Relaxed surfaces of GeTe4Sc5 (C2/m)

Miller indices refer to the conventional cell with roughly a = 13.6 Å, b = 4.1 Å, c = 10.1 Å, beta = 119.5°. A slab's termination, or an adsorbate's site, needn't be the most stable one. Unless it was free, the lattice is the bulk crystal's, which may come from another functional.

A (31-2) slab with O added as an adsorbate (3 Ge, 1 O, 15 Sc and 12 Te atoms), relaxed in r2SCAN with the first 19 atoms held:
31
Lattice="9.2071 0 0 -0.0373 9.2263 0 0 0 21.1369" pbc="T T F"
Te 5.466 1.829 6.218
Te 1.825 3.74 6.214
Te 7.382 5.504 6.207
Te 3.704 7.401 6.26
Ge 0.006 0.005 6.365
Sc 2.522 0.854 6.548
Sc 8.346 2.492 6.556
Sc 4.608 4.646 6.592
Sc 0.811 6.724 6.563
Sc 6.622 8.362 6.717
Sc 8.999 9.19 9.227
Te 2.743 0.915 9.314
Sc 5.649 1.594 9.334
Te 8.286 2.88 9.3
Sc 1.875 3.701 9.318
Te 4.672 4.522 9.337
Sc 7.309 5.808 9.303
Te 1.008 6.487 9.323
Ge 6.46 8.314 9.318
Sc 3.913 7.422 9.38
Sc 6.465 8.268 11.9
Sc 8.323 2.819 12.037
Sc 4.748 4.658 12.081
Ge 4.08 7.162 12.148
Sc 2.943 0.386 12.172
Sc 1.424 6.64 12.187
Te 9.173 0.104 12.286
Te 1.948 3.648 12.392
Te 7.598 5.591 12.411
Te 5.561 1.805 12.457
O 2.542 7.954 13.178

A (31-2) slab with O added as an adsorbate (3 Ge, 1 O, 15 Sc and 12 Te atoms), relaxed in r2SCAN with the first 19 atoms held:
31
Lattice="9.2071 0 0 -0.0373 9.2263 0 0 0 21.1369" pbc="T T F"
Te 5.466 1.829 6.218
Te 1.825 3.74 6.214
Te 7.382 5.504 6.207
Te 3.704 7.401 6.26
Ge 0.006 0.005 6.365
Sc 2.522 0.854 6.548
Sc 8.346 2.492 6.556
Sc 4.608 4.646 6.592
Sc 0.811 6.724 6.563
Sc 6.622 8.362 6.717
Sc 8.999 9.19 9.227
Te 2.743 0.915 9.314
Sc 5.649 1.594 9.334
Te 8.286 2.88 9.3
Sc 1.875 3.701 9.318
Te 4.672 4.522 9.337
Sc 7.309 5.808 9.303
Te 1.008 6.487 9.323
Ge 6.46 8.314 9.318
Sc 3.919 7.429 9.386
Sc 6.299 8.287 11.938
Sc 2.877 0.681 12.097
Sc 4.637 4.896 12.102
Sc 1.203 6.519 12.108
Ge 3.726 7.394 12.223
Te 5.509 1.878 12.345
Te 1.976 3.677 12.34
Te 7.463 5.631 12.343
Te 0.007 9.178 12.3
Sc 8.345 2.783 13.082
O 8.356 2.797 14.759

A (31-2) slab (3 Ge, 15 Sc and 12 Te atoms), relaxed in r2SCAN with the first 19 atoms held:
30
Lattice="9.2071 0 0 -0.0373 9.2263 0 0 0 21.1369" pbc="T T F"
Te 5.466 1.829 6.218
Te 1.825 3.74 6.214
Te 7.382 5.504 6.207
Te 3.704 7.401 6.26
Ge 0.006 0.005 6.365
Sc 2.522 0.854 6.548
Sc 8.346 2.492 6.556
Sc 4.608 4.646 6.592
Sc 0.811 6.724 6.563
Sc 6.622 8.362 6.717
Sc 8.999 9.19 9.227
Te 2.743 0.915 9.314
Sc 5.649 1.594 9.334
Te 8.286 2.88 9.3
Sc 1.875 3.701 9.318
Te 4.672 4.522 9.337
Sc 7.309 5.808 9.303
Te 1.008 6.487 9.323
Ge 6.46 8.314 9.318
Sc 3.924 7.438 9.41
Sc 6.294 8.269 11.918
Sc 8.349 2.753 12.041
Sc 2.935 0.676 12.075
Sc 4.611 4.903 12.081
Sc 1.222 6.547 12.089
Ge 3.74 7.394 12.271
Te 0.04 -0.001 12.377
Te 5.572 1.903 12.433
Te 1.923 3.659 12.424
Te 7.489 5.571 12.416
